Relaxed point defects in BiAl2Te4 (P4/nnc)

Each is one defect in a periodic cell, named by the atoms that it adds and removes. Nearby atoms may have rearranged, and its site needn't be the most stable one. Unless it was free, the lattice is the bulk crystal's, which may come from another functional.

One interstitial Te atom (Al16Bi8Te33, charge +3, atomic moments summing to 0.6 μB), relaxed in r2SCAN+rVV10:
57
Lattice="8.3258 8.3258 0 -8.3258 8.3258 0 0 0 13.4782" pbc="T T T"
Al -2.011 2.114 0.004
Bi -5.996 10.34 1.137
Te -3.285 11.97 1.483
Te -4.642 7.601 1.576
Te 3.603 7.73 1.572
Te -0.56 8.928 1.596
Te -0.528 0.651 1.65
Te -3.308 3.645 1.728
Bi 2.17 10.547 1.724
Te 0.599 13.307 1.721
Te 0.808 4.776 1.794
Al -1.887 10.51 3.173
Al -1.985 2.033 3.332
Al -6.165 6.359 3.337
Al 2.19 6.435 3.338
Te -5.443 10.9 4.104
Te -3.457 9.048 4.835
Bi 2.078 10.49 4.885
Te -4.72 4.949 5.031
Te 0.541 7.688 4.977
Te 4.811 8.919 4.957
Te -0.709 11.998 4.99
Te 3.884 5.405 5.123
Te 0.489 15.907 5.082
Te -0.749 3.488 5.204
Bi 1.299 1.735 6.516
Al -2.071 10.512 6.678
Al 2.011 14.475 6.743
Al 2.033 6.438 6.752
Al 5.951 10.405 6.79
Te -0.677 9.01 8.326
Te 0.675 4.82 8.358
Te -4.971 7.742 8.385
Te -3.699 11.723 8.371
Te 0.621 13.033 8.414
Bi 6.079 6.117 8.512
Bi -2.173 6.226 8.462
Te 3.397 7.821 8.523
Te 7.437 8.968 8.469
Te 4.566 11.813 8.487
Al 2.053 6.231 10.13
Al -2.122 10.39 10.05
Al 1.995 14.54 10.091
Al 6.114 10.519 10.182
Bi -2.141 6.22 11.638
Te -0.54 11.778 11.635
Te -0.574 3.509 11.743
Te -7.665 7.75 11.746
Bi -2.112 14.508 11.67
Te 3.425 4.712 11.767
Te 0.643 7.699 11.77
Te -3.577 9.038 11.766
Te 3.394 13.047 11.759
Te 4.77 9.039 11.857
Al -1.936 10.378 13.351
Al 2.063 14.583 13.419
Al 2.088 6.255 13.464

One interstitial Te atom (Al16Bi8Te33, charge -1, atomic moments summing to 0.6 μB), loosely relaxed in r2SCAN+rVV10:
57
Lattice="8.3258 8.3258 0 -8.3258 8.3258 0 0 0 13.4782" pbc="T T T"
Al 1.993 6.214 0
Te 6.243 6.25 1.398
Te -3.45 3.572 1.697
Te 0.488 4.845 1.684
Te -4.695 7.68 1.67
Te 3.354 7.652 1.717
Te -0.691 8.932 1.698
Te 7.634 8.961 1.659
Te -3.466 11.844 1.661
Te 0.809 13.155 1.712
Bi 2.058 2.107 1.844
Bi 2.091 10.417 1.84
Al -6.109 6.269 3.374
Al 1.917 6.253 3.384
Al -2.062 10.414 3.371
Al 6.236 10.403 3.368
Te -0.712 3.566 5.045
Te 3.526 4.911 4.993
Te -3.437 8.918 5.041
Te 4.888 8.878 5.027
Bi -6.235 10.414 4.958
Bi 2.095 10.423 4.966
Te -0.718 11.941 5.032
Te 0.633 15.918 5.016
Te -4.673 4.87 5.075
Te 0.525 7.649 5.117
Al -6.22 6.232 6.73
Al 2.076 6.255 6.739
Al -2.075 10.429 6.724
Al 6.249 10.385 6.723
Te -0.588 0.689 8.403
Te 0.724 4.744 8.431
Te -4.869 7.742 8.427
Te 3.469 7.729 8.416
Te -0.595 9.042 8.421
Te -3.574 11.785 8.408
Te 4.763 11.765 8.421
Te 0.726 13.071 8.403
Bi -2.065 14.554 8.369
Bi -2.078 6.237 8.488
Al 2.109 6.244 10.102
Al -2.082 10.429 10.096
Al 6.243 10.362 10.094
Al 2.074 14.563 10.094
Bi -2.063 6.235 11.652
Bi -2.074 14.567 11.741
Te -0.589 3.44 11.756
Te 3.434 4.746 11.818
Te -7.596 7.729 11.798
Te 0.703 7.74 11.757
Te -3.55 9.029 11.778
Te 4.732 9.04 11.802
Te -0.571 11.782 11.781
Te 3.473 13.072 11.759
Al -2.104 2.109 13.459
Al -6.155 6.264 13.471
Al -2.044 10.395 13.461

One interstitial Te atom (Al16Bi8Te33, charge -3, atomic moments summing to 0.6 μB), loosely relaxed in r2SCAN+rVV10:
57
Lattice="8.3258 8.3258 0 -8.3258 8.3258 0 0 0 13.4782" pbc="T T T"
Al -2.023 2.095 0.021
Al 2.069 6.248 0.004
Al -2.066 10.41 0.006
Al 2.08 14.529 0.005
Te 3.604 7.601 1.647
Te -3.429 3.574 1.698
Te 0.56 4.907 1.703
Te -4.785 7.636 1.676
Te 7.593 8.834 1.691
Te -0.7 8.919 1.696
Te -3.447 11.9 1.661
Te 0.553 13.204 1.696
Bi 2.035 2.099 1.792
Bi 2.098 10.415 1.799
Al 2.122 6.259 3.357
Te 6.249 6.262 3.363
Al -2.077 10.436 3.359
Al 6.248 10.358 3.362
Al 2.055 14.586 3.365
Bi 2.081 2.088 4.921
Bi 2.138 10.426 4.929
Te -0.725 3.569 5.027
Te -4.713 4.91 5.025
Te 3.621 4.881 5.031
Te 0.63 7.637 5.039
Te 4.9 8.83 5.028
Te -3.45 8.917 5.022
Te -0.709 11.896 5.058
Te 0.569 15.933 5.07
Al 2.086 6.205 6.716
Al -6.227 6.251 6.718
Al -2.087 10.406 6.715
Al 6.19 10.418 6.7
Bi 6.262 6.264 8.276
Te -0.622 0.725 8.386
Te 0.686 4.761 8.438
Te 3.457 7.71 8.406
Te -4.889 7.753 8.44
Te -0.615 9.02 8.424
Te -3.557 11.794 8.408
Te 4.728 11.787 8.442
Te 0.714 13.085 8.395
Bi -2.129 6.259 8.485
Al -2.08 2.081 10.1
Al 2.102 6.234 10.099
Al -2.078 10.435 10.1
Al 2.063 14.558 10.102
Bi -2.03 6.257 11.716
Te -0.56 3.462 11.755
Te 3.451 4.756 11.804
Te -7.617 7.71 11.795
Te 0.726 7.752 11.762
Te -3.538 9.021 11.779
Te 4.784 9.059 11.814
Te -0.601 11.8 11.789
Te 3.482 13.085 11.763
Bi 6.224 6.266 11.922

Bi in place of one Al atom (Al15Bi9Te32, charge +2), relaxed in r2SCAN+rVV10:
56
Lattice="8.3258 8.3258 0 -8.3258 8.3258 0 0 0 13.4782" pbc="T T T"
Al -2.075 2.091 -0.001
Al -2.087 10.417 0.006
Te -3.433 3.602 1.688
Te -4.735 7.628 1.691
Te -0.695 8.94 1.698
Te 7.612 8.879 1.673
Te -3.477 11.923 1.672
Te 0.572 13.233 1.691
Bi -6.24 10.334 1.836
Bi 2.05 10.517 1.801
Te 0.439 4.813 1.947
Te 3.62 7.679 1.927
Al 6.251 10.39 3.333
Al -6.24 6.268 3.38
Al -2.073 10.444 3.367
Al 2.048 6.246 3.523
Te -0.687 3.558 4.99
Te -4.731 4.887 5.04
Te 4.859 8.898 4.999
Bi -6.218 10.361 5.007
Bi 2.077 10.47 4.966
Te 3.596 4.85 5.09
Te 0.55 7.652 5.121
Te -3.409 8.923 5.065
Te -0.716 11.956 5.058
Te 0.585 15.943 5.062
Al 2.079 6.236 6.738
Al -2.042 10.44 6.742
Al 6.21 10.429 6.717
Al 2.081 14.56 6.742
Te -0.597 0.716 8.374
Te 0.684 4.713 8.377
Te -4.882 7.745 8.432
Te 3.483 7.772 8.363
Te 4.719 11.757 8.428
Te 0.72 13.047 8.43
Bi -2.143 6.214 8.477
Te -0.595 8.99 8.464
Te -3.572 11.77 8.486
Bi -2.04 14.564 8.531
Al 2.076 6.261 9.941
Al -2.086 10.372 10.147
Al 6.248 10.383 10.102
Al 2.088 14.553 10.096
Te 3.529 4.647 11.483
Bi -2.155 6.215 11.644
Te 0.675 7.845 11.554
Bi -1.983 14.577 11.683
Te -0.584 3.468 11.782
Te -7.598 7.755 11.763
Te -3.596 9.024 11.818
Te 4.775 9.005 11.803
Te -0.563 11.757 11.789
Te 3.454 13.054 11.789
Bi 2.078 6.184 13.466
Al -6.233 6.253 13.47

Bi in place of one Al atom (Al15Bi9Te32, charge +4), loosely relaxed in r2SCAN+rVV10:
56
Lattice="8.3258 8.3258 0 -8.3258 8.3258 0 0 0 13.4782" pbc="T T T"
Te -0.706 8.918 1.617
Te 7.593 8.864 1.586
Te 0.598 13.257 1.614
Te -3.466 3.573 1.671
Te -4.659 7.623 1.696
Te -3.489 11.893 1.696
Te 3.528 7.667 1.824
Bi -6.153 10.34 1.795
Bi 2.045 10.443 1.756
Te 0.401 4.766 1.981
Al 6.172 10.315 3.306
Al -6.235 6.296 3.355
Al -2.04 10.39 3.361
Al 2.025 6.229 3.507
Te -0.676 3.45 4.933
Bi 2.071 10.433 4.923
Te -0.669 11.992 4.942
Te 3.63 4.833 5.009
Te -4.775 4.871 5.032
Te 4.82 8.832 4.974
Bi -6.177 10.348 4.963
Te 0.561 15.97 4.99
Te -3.356 8.927 5.115
Te 0.568 7.625 5.154
Al 2.126 6.156 6.7
Al 6.184 10.329 6.668
Al -2 10.572 6.682
Al 2.022 14.584 6.686
Te 3.636 7.662 8.309
Te 7.718 8.893 8.332
Te 0.732 4.68 8.378
Bi -2.154 6.171 8.409
Te -4.917 7.684 8.438
Te 4.753 11.687 8.42
Te -3.523 11.962 8.377
Te 0.557 13.095 8.355
Te -0.684 9.024 8.504
Bi -2.057 14.579 9.166
Al 2.147 6.235 9.936
Al -1.973 2.025 10.063
Al -2.216 10.47 10.113
Al 2.056 14.437 10.055
Te 0.629 7.988 11.291
Bi -2.159 6.252 11.556
Te -0.56 3.499 11.738
Te 3.623 4.866 11.701
Te -7.595 7.713 11.771
Te 4.906 8.883 11.793
Te -3.667 9.058 11.767
Te -0.72 11.926 11.78
Te 3.476 13.001 11.752
Bi -1.774 14.799 12.925
Al -2.071 2.167 13.435
Bi 1.804 6.31 13.417
Al -2.135 10.404 13.448
Al -6.109 6.246 13.456

Bi in place of one Al atom (Al15Bi9Te32, charge -2), loosely relaxed in r2SCAN+rVV10:
56
Lattice="8.3258 8.3258 0 -8.3258 8.3258 0 0 0 13.4782" pbc="T T T"
Al -2.067 10.322 0.023
Al 2.078 6.549 0.099
Te -3.48 3.571 1.566
Te 7.597 8.902 1.626
Te -3.498 11.898 1.627
Te 0.545 5.022 1.661
Te -4.873 7.668 1.657
Te 0.572 13.154 1.725
Bi 2.017 2.155 1.756
Te 3.712 7.634 1.837
Bi 2.046 10.335 1.828
Te -0.799 8.974 1.915
Al 6.185 10.408 3.252
Al 2.079 6.28 3.383
Al 2.054 14.574 3.365
Al -2.185 10.53 3.472
Bi 1.995 2.148 4.936
Te -0.786 3.587 4.925
Te 3.605 4.817 4.956
Te -4.73 4.884 5.008
Te 4.88 8.935 4.981
Te 0.646 7.618 5.121
Te -3.533 8.972 5.108
Bi 2.111 10.419 5.05
Te 0.597 15.917 5.083
Te -0.746 11.942 5.15
Al 2.198 6.18 6.726
Al 6.277 10.37 6.673
Al -2.119 10.416 6.797
Al 2.112 14.525 6.767
Te 0.789 4.495 8.141
Te 3.654 7.766 8.179
Te -0.549 0.634 8.329
Bi -2.014 6.018 8.379
Te -0.597 9.001 8.438
Te 4.779 11.69 8.401
Te 0.793 12.968 8.421
Te -4.806 7.622 8.473
Te -3.614 11.733 8.53
Bi -2.12 14.494 8.473
Al 6.315 10.3 10.046
Al 2.129 14.436 10.135
Al -2.085 10.321 10.168
Bi 1.336 6.641 10.253
Bi -1.552 6.067 11.444
Bi 6.145 6.231 11.628
Te -0.439 3.257 11.717
Te 4.74 9.025 11.689
Te 0.67 15.964 11.728
Te 3.206 4.934 11.83
Te -3.439 8.851 11.83
Te -0.696 11.839 11.806
Te 3.414 12.982 11.84
Te 1.057 8.655 12.465
Al 6.223 10.375 13.386
Al 2.038 14.485 13.441

Bi in place of one Al atom (Al15Bi9Te32, charge -4), relaxed in r2SCAN+rVV10:
56
Lattice="8.3258 8.3258 0 -8.3258 8.3258 0 0 0 13.4782" pbc="T T T"
Al -2.039 10.315 0.015
Te -3.48 3.516 1.552
Te 0.588 5.002 1.596
Te 7.59 8.844 1.642
Bi 2.039 2.155 1.731
Te -4.825 7.648 1.663
Te -3.482 11.856 1.662
Te 0.578 13.182 1.684
Te 3.651 7.633 1.831
Bi 2.029 10.312 1.808
Te -0.792 8.941 1.918
Al 6.163 10.347 3.255
Al 2.054 14.573 3.347
Al 2.035 6.268 3.39
Al -2.169 10.509 3.488
Bi 2.001 2.172 4.922
Te -0.822 3.547 4.903
Te 3.594 4.838 4.955
Te -4.784 4.851 5.005
Te 4.828 8.922 5.002
Bi 2.047 10.413 5.06
Te -0.758 12.057 5.063
Te 0.621 15.944 5.061
Te 0.6 7.532 5.189
Te -3.522 9.027 5.165
Al 6.215 10.376 6.705
Al 2.145 6.062 6.829
Al -6.199 6.251 6.789
Al -2.19 10.652 6.793
Te 0.884 4.168 8.125
Te 3.553 7.72 8.238
Te 7.721 8.915 8.324
Te -0.575 9.358 8.334
Te -4.77 7.653 8.438
Te 4.805 11.735 8.396
Te 0.774 13.05 8.425
Bi -1.462 6.249 8.489
Bi 6.133 6.214 8.534
Te -3.744 11.806 8.566
Al 6.267 10.314 10.015
Al -6.155 6.188 10.103
Al -2.115 10.428 10.133
Bi 1.089 6.497 10.185
Bi -1.643 5.952 11.527
Te -0.45 3.183 11.744
Bi 6.117 6.223 11.715
Te -7.561 7.712 11.725
Te 4.711 9.012 11.672
Te -3.381 8.856 11.795
Te -0.678 11.857 11.822
Te 3.367 12.956 11.816
Te 3.476 4.81 11.974
Te 1.041 8.599 12.375
Al 2.141 6.499 13.439
Al 6.22 10.292 13.38
Al 2.065 14.514 13.411

Bi in place of one Al atom (Al15Bi9Te32, charge +3, atomic moments summing to 0.6 μB), loosely relaxed in r2SCAN+rVV10:
56
Lattice="8.3258 8.3258 0 -8.3258 8.3258 0 0 0 13.4782" pbc="T T T"
Te -0.723 8.928 1.622
Te 7.571 8.881 1.625
Te -3.52 11.907 1.641
Te 0.598 13.233 1.63
Te -3.472 3.598 1.692
Te -4.711 7.645 1.666
Bi 2.038 10.427 1.746
Te 3.507 7.634 1.786
Bi -6.244 10.37 1.81
Te 0.328 4.753 2.079
Al -2.088 10.413 3.321
Al -6.239 6.291 3.351
Al 6.175 10.363 3.352
Al 2.024 6.219 3.49
Bi 2.043 10.437 4.91
Te -0.707 11.962 4.935
Te -0.714 3.467 5.041
Te 3.616 4.83 5.018
Te -4.789 4.868 5.037
Te -3.414 8.909 5.031
Te 4.81 8.86 4.984
Bi -6.213 10.352 4.969
Te 0.551 15.962 4.992
Te 0.562 7.622 5.132
Al -2.009 10.46 6.642
Al 2.12 6.176 6.701
Al 6.172 10.309 6.72
Al 2.011 14.579 6.694
Te 3.622 7.716 8.281
Te -3.52 11.89 8.324
Te 0.753 4.733 8.433
Bi -2.105 6.228 8.439
Te -4.914 7.689 8.425
Te 7.692 8.864 8.356
Te -0.622 9.057 8.419
Te 0.573 13.08 8.355
Te 4.79 11.724 8.464
Bi 6.181 6.185 9.139
Al 2.155 6.342 9.955
Al 2.055 14.444 10.049
Al -1.949 2.036 10.084
Al -2.13 10.461 10.068
Te 3.877 4.945 11.484
Te 0.696 7.918 11.513
Bi -2.114 6.287 11.584
Te -3.619 9.063 11.724
Te -0.526 3.502 11.771
Te -7.617 7.699 11.766
Te 4.899 8.942 11.82
Te -0.677 11.914 11.781
Te 3.486 13.027 11.752
Bi -1.852 14.794 12.849
Bi 1.906 6.047 13.414
Al -2.125 10.415 13.429
Al -2.06 2.196 13.469
Al -6.144 6.232 13.451

Bi in place of one Al atom (Al15Bi9Te32, charge -1, atomic moments summing to 0.6 μB), relaxed in r2SCAN+rVV10:
56
Lattice="8.3258 8.3258 0 -8.3258 8.3258 0 0 0 13.4782" pbc="T T T"
Al -2.067 10.366 0.032
Al 2.112 6.44 0.101
Te -3.502 3.543 1.612
Te 7.601 8.89 1.628
Te -3.489 11.918 1.645
Te 0.557 4.961 1.662
Te -4.81 7.661 1.691
Te 0.61 13.167 1.686
Bi 2.032 2.127 1.771
Te 3.689 7.622 1.823
Bi 2.034 10.325 1.812
Te -0.805 8.955 1.874
Al 6.176 10.361 3.274
Al 2.069 6.257 3.379
Al 2.064 14.574 3.365
Al -2.167 10.518 3.457
Bi 1.999 2.127 4.944
Te -0.796 3.568 4.912
Te 3.595 4.813 4.968
Te -4.746 4.867 5.02
Te 4.861 8.906 5.025
Bi 2.089 10.408 5.01
Te 0.604 7.603 5.088
Te -3.516 8.969 5.099
Te -0.731 11.942 5.129
Te 0.576 15.918 5.065
Al -2.065 2.069 6.683
Al 2.118 6.143 6.691
Al 2.092 14.542 6.746
Al -2.094 10.411 6.784
Te 0.718 4.438 8.094
Te 3.532 7.725 8.242
Te -0.585 0.656 8.356
Bi -2.038 6.084 8.392
Te -4.816 7.674 8.427
Te -0.577 8.994 8.439
Te 4.748 11.722 8.397
Te -3.58 11.743 8.515
Te 0.764 13.025 8.45
Bi -2.091 14.499 8.507
Al -6.177 6.187 10.119
Al 6.279 10.35 10.058
Bi 1.51 6.501 10.187
Al -2.046 10.351 10.153
Bi -1.706 6.235 11.526
Te -0.514 3.351 11.732
Bi 6.215 6.246 11.665
Te 4.748 9.02 11.719
Te -7.611 7.681 11.75
Te -3.478 8.93 11.816
Te -0.627 11.818 11.814
Te 3.539 13.087 11.806
Te 3.322 4.852 11.851
Te 0.935 8.439 12.387
Al 6.227 10.393 13.413
Al 2.104 14.532 13.455

Bi in place of one Al atom (Al15Bi9Te32, charge -3, atomic moments summing to 0.6 μB), relaxed in r2SCAN+rVV10:
56
Lattice="8.3258 8.3258 0 -8.3258 8.3258 0 0 0 13.4782" pbc="T T T"
Al 2.151 6.528 0.04
Al -2.034 10.315 0.016
Te -3.484 3.542 1.569
Te 0.581 5.024 1.623
Te 7.609 8.892 1.632
Te -3.479 11.889 1.628
Bi 2.04 2.173 1.728
Te -4.855 7.659 1.653
Te 0.585 13.153 1.709
Bi 2.05 10.315 1.842
Te 3.723 7.625 1.854
Te -0.799 8.954 1.929
Al 6.186 10.385 3.258
Al 2.074 6.279 3.385
Al 2.055 14.576 3.355
Al -2.187 10.524 3.476
Bi 1.996 2.165 4.908
Te -0.801 3.596 4.912
Te 3.593 4.822 4.964
Te -4.744 4.875 5.005
Te 4.882 8.929 5.003
Te 0.644 7.598 5.143
Te -3.547 8.998 5.123
Bi 2.089 10.416 5.068
Te -0.744 11.987 5.104
Te 0.605 15.927 5.075
Al -2.035 2.049 6.68
Al 2.174 6.147 6.777
Al -2.157 10.521 6.785
Al 2.111 14.531 6.768
Te 0.787 4.417 8.155
Te 3.615 7.74 8.227
Te -0.541 0.629 8.336
Bi -1.951 6.032 8.397
Te -0.63 9.079 8.358
Te 4.799 11.692 8.405
Te 0.79 12.976 8.409
Bi 6.178 6.191 8.495
Te -4.793 7.611 8.469
Te -3.666 11.781 8.543
Al 6.335 10.304 10.058
Al -2.092 10.351 10.127
Al 2.127 14.436 10.133
Bi 1.169 6.661 10.247
Bi -1.625 6.089 11.432
Te -0.443 3.262 11.748
Bi 6.102 6.188 11.684
Te -7.62 7.653 11.722
Te 4.746 9.018 11.68
Te -3.428 8.871 11.811
Te -0.678 11.827 11.789
Te 3.376 12.943 11.837
Te 3.352 4.876 11.887
Te 1.073 8.643 12.477
Al 6.228 10.348 13.384
Al 2.049 14.494 13.424

Bi in place of one Te atom (Al16Bi9Te31, charge +3), relaxed in r2SCAN+rVV10:
56
Lattice="8.3258 8.3258 0 -8.3258 8.3258 0 0 0 13.4782" pbc="T T T"
Al -2.113 10.407 0.001
Bi 0.293 4.448 1.163
Te 3.604 7.639 1.528
Te -3.428 3.597 1.628
Te -4.851 7.684 1.658
Te 7.564 8.759 1.681
Te -0.709 8.913 1.685
Te -3.58 11.827 1.692
Te 0.532 13.207 1.667
Bi 2.017 10.464 1.772
Bi -6.311 10.271 2.092
Al 6.221 10.353 3.273
Al -2.111 10.405 3.355
Al 2.015 14.562 3.36
Al 3.001 6.969 3.928
Te -0.693 3.499 4.955
Te -4.752 4.887 4.984
Te 0.708 7.571 4.963
Te -3.424 8.865 5.045
Te 4.804 8.939 4.985
Bi 1.961 10.525 4.951
Te -0.768 11.956 5.024
Te 0.547 15.924 5.093
Te 3.657 4.793 5.151
Bi -6.264 10.243 5.22
Al -2.08 2.118 6.733
Al -2.09 10.415 6.726
Al 2.077 6.178 6.782
Al 2.099 14.524 6.753
Te 4.692 11.826 8.348
Te -0.609 0.743 8.445
Te 3.483 7.707 8.412
Te -4.897 7.783 8.389
Te -0.553 9.037 8.39
Te 0.746 13.026 8.442
Te 0.669 4.738 8.461
Bi -2.052 6.339 8.526
Te -3.565 11.77 8.456
Bi -2.075 14.477 8.517
Al 5.901 10.168 9.9
Al 2.095 6.246 10.098
Al -6.238 6.27 10.084
Al -2.036 10.393 10.101
Bi -2.061 6.371 11.682
Te -7.64 7.772 11.734
Te 0.748 7.817 11.734
Bi -2.074 14.514 11.682
Te 3.455 4.729 11.763
Te -3.567 9.005 11.753
Te 4.67 9.018 11.828
Te -0.59 11.781 11.805
Te 3.481 13.134 11.782
Te -0.408 3.437 12.009
Al 2.035 6.238 13.409
Al 1.998 14.568 13.408
Al 6.24 10.325 13.467

Bi in place of one Te atom (Al16Bi9Te31, charge +5), loosely relaxed in r2SCAN+rVV10:
56
Lattice="8.3258 8.3258 0 -8.3258 8.3258 0 0 0 13.4782" pbc="T T T"
Al -2.142 10.413 0.047
Bi 0.402 4.388 0.558
Te -2.574 3.875 1.42
Te 3.657 7.767 1.65
Te -4.883 7.735 1.673
Te 7.623 8.648 1.722
Te -3.623 11.855 1.708
Te 0.439 13.264 1.73
Te -0.64 9.013 1.77
Bi 1.868 10.575 1.899
Bi -6.348 10.285 2.164
Al -1.91 2.061 3.269
Al -2.147 10.501 3.422
Al 1.976 14.628 3.395
Al 3.001 7.011 4.018
Te -4.753 4.903 4.923
Te 4.765 9.109 4.903
Te -0.615 3.53 5.009
Te 0.701 7.618 5.018
Bi 1.879 10.604 5.039
Te -3.426 8.879 5.059
Te -0.833 12.039 5.103
Te 3.7 4.848 5.222
Te 0.543 15.975 5.165
Bi -6.225 10.264 5.355
Al -2.082 2.134 6.718
Al 2.088 14.482 6.748
Al 2.062 6.211 6.807
Al -2.137 10.441 6.771
Te 4.61 11.818 8.292
Te 0.63 4.721 8.422
Te -4.935 7.739 8.42
Te -0.604 8.984 8.387
Te 0.722 12.948 8.419
Bi -2.132 6.292 8.51
Te 3.488 7.676 8.505
Te 7.611 9.016 8.457
Te -3.641 11.719 8.545
Bi -2.107 14.397 8.526
Al 5.683 10.059 9.827
Al 2 6.2 10.09
Al -2.067 10.327 10.123
Al 2.067 14.481 10.063
Te -0.242 3.019 11.606
Bi -2.181 6.268 11.648
Te 0.64 7.863 11.673
Bi -2.051 14.452 11.674
Te 0.61 15.957 11.709
Te -3.551 8.909 11.816
Te -0.625 11.745 11.823
Te 3.443 13.077 11.845
Te 3.29 4.699 11.883
Te 4.616 8.992 11.914
Al 2.35 6.713 13.198
Al 6.466 10.146 13.345
Al 1.972 14.554 13.471

Bi in place of one Te atom (Al16Bi9Te31, charge +2, atomic moments summing to 0.6 μB), relaxed in r2SCAN+rVV10:
56
Lattice="8.3258 8.3258 0 -8.3258 8.3258 0 0 0 13.4782" pbc="T T T"
Al 6.217 10.335 0
Al -2.109 10.409 0.01
Bi 0.214 4.582 1.267
Te 3.6 7.631 1.531
Te -3.487 3.559 1.649
Te -4.766 7.584 1.667
Te 7.541 8.772 1.673
Te -0.726 8.892 1.686
Te -3.543 11.859 1.688
Te 0.545 13.198 1.676
Bi -6.301 10.278 1.791
Bi 2.005 10.451 1.776
Al 6.213 10.355 3.281
Al -2.13 10.38 3.351
Al 2.037 14.564 3.359
Al 3.011 6.965 3.931
Bi -6.269 10.345 4.93
Te -0.737 3.528 4.961
Te -4.776 4.866 5.017
Te 0.71 7.545 4.964
Te 4.81 8.942 5.008
Bi 1.955 10.516 4.954
Te -0.774 11.934 5.015
Te -3.457 8.873 5.05
Te 0.582 15.965 5.063
Te 3.71 4.824 5.178
Al -2.063 2.113 6.749
Al -2.107 10.408 6.726
Al -6.236 6.239 6.751
Al 2.086 6.172 6.792
Te 3.469 7.716 8.426
Te -4.885 7.769 8.415
Te -0.565 9.036 8.389
Te 4.708 11.818 8.371
Te 0.728 13.05 8.426
Te -0.588 0.735 8.454
Te 0.678 4.73 8.47
Bi -2.052 6.325 8.538
Te -3.563 11.767 8.473
Bi -2.091 14.484 8.538
Al 5.968 10.206 9.934
Al -6.232 6.248 10.094
Al 2.087 6.248 10.11
Al -2.044 10.381 10.116
Bi -2.061 6.34 11.697
Te 0.734 7.811 11.742
Bi -2.075 14.507 11.697
Te 3.45 4.738 11.776
Te -7.62 7.732 11.767
Te -3.575 9.013 11.774
Te 4.688 9.019 11.808
Te -0.586 11.774 11.804
Te 3.487 13.084 11.761
Te -0.428 3.479 12.057
Al 2.007 6.225 13.436
Al 2.059 14.53 13.43

Bi in place of one Te atom (Al16Bi9Te31, charge +4, atomic moments summing to 0.6 μB), loosely relaxed in r2SCAN+rVV10:
56
Lattice="8.3258 8.3258 0 -8.3258 8.3258 0 0 0 13.4782" pbc="T T T"
Al -2.094 10.429 0.026
Bi 0.26 4.371 0.863
Te -2.734 3.883 1.471
Te 3.548 7.699 1.591
Te -4.76 7.545 1.678
Te 7.591 8.684 1.682
Te -0.6 9.01 1.748
Te -3.554 11.846 1.709
Te 0.458 13.243 1.717
Bi -6.232 10.162 1.879
Bi 1.91 10.558 1.941
Al -1.926 2.068 3.265
Al -2.123 10.454 3.422
Al 1.987 14.589 3.394
Al 3.022 7.023 4.01
Te 4.773 9.096 4.906
Te -0.647 3.552 4.999
Te -4.781 4.874 4.976
Te 0.713 7.589 5.024
Bi -6.205 10.325 5.021
Te -3.412 8.854 5.062
Bi 1.873 10.577 5.082
Te -0.825 12.016 5.098
Te 0.571 16.001 5.11
Te 3.739 4.867 5.214
Al -2.056 2.125 6.721
Al 2.08 14.543 6.749
Al 2.085 6.188 6.812
Al -2.16 10.442 6.769
Te 4.641 11.814 8.297
Te 0.652 4.722 8.438
Te -4.916 7.747 8.441
Te -0.612 9.013 8.38
Te 0.711 13.002 8.407
Te -0.68 0.702 8.466
Bi -2.11 6.3 8.496
Te 3.472 7.692 8.5
Te -3.648 11.734 8.545
Bi -2.126 14.428 8.553
Al 5.748 10.092 9.851
Al 2.009 6.216 10.118
Al -2.075 10.341 10.125
Al 2.072 14.497 10.075
Bi -2.108 6.263 11.635
Te -0.3 3.241 11.723
Te 0.635 7.898 11.652
Bi -2.085 14.485 11.707
Te 0.643 15.97 11.749
Te -3.537 8.929 11.834
Te -0.611 11.774 11.794
Te 3.464 13.041 11.789
Te 3.289 4.746 11.922
Te 4.628 9.008 11.893
Al 6.42 10.212 13.342
Al 2 6.525 13.353
Al 2.025 14.495 13.453

Al in place of one Bi atom (Al17Bi7Te32, charge -1, atomic moments summing to 0.4 μB), relaxed in r2SCAN+rVV10:
56
Lattice="8.3258 8.3258 0 -8.3258 8.3258 0 0 0 13.4782" pbc="T T T"
Al -2.012 2.099 0.025
Al 2.097 6.183 0.012
Al -6.25 6.295 0.011
Al -2.141 10.401 0.024
Te -0.547 0.705 1.697
Te -3.434 3.586 1.678
Te 0.713 4.726 1.699
Te 3.57 7.621 1.667
Te -4.872 7.777 1.681
Te -0.717 8.922 1.688
Te -3.598 11.805 1.691
Te 0.586 13.214 1.682
Bi 2.078 10.424 1.754
Al 2.083 2.098 2.029
Al -2.037 2.091 3.341
Al 2.089 6.225 3.344
Al -6.25 6.3 3.343
Al -2.12 10.416 3.344
Bi 2.089 10.418 4.917
Bi 2.086 2.096 5
Te -4.761 4.885 5.013
Te 3.588 4.88 5.048
Te 0.603 7.619 5.031
Te -3.453 8.909 5.046
Te 4.884 8.923 5.013
Te -0.719 11.904 5.02
Te -0.712 3.594 5.052
Te 0.587 15.953 5.064
Al -2.085 2.095 6.716
Al 2.094 6.246 6.725
Al -2.075 10.403 6.715
Al 2.072 14.56 6.726
Te -0.605 0.702 8.406
Te 0.72 4.754 8.418
Te -4.875 7.723 8.421
Te 3.458 7.746 8.428
Te -0.586 9.023 8.414
Te -3.563 11.769 8.422
Te 4.745 11.775 8.427
Te 0.712 13.059 8.425
Bi -2.081 6.235 8.509
Bi -2.088 14.557 8.514
Al 2.089 6.242 10.102
Al -2.082 10.383 10.104
Al 6.246 10.397 10.102
Al 2.079 14.562 10.103
Te -0.574 3.463 11.75
Bi -2.073 6.228 11.682
Bi -2.075 14.556 11.686
Te 3.466 4.736 11.755
Te -7.629 7.74 11.755
Te 0.718 7.705 11.806
Te -3.575 9.008 11.772
Te 4.796 9.038 11.827
Te -0.619 11.76 11.805
Te 3.445 13.094 11.809
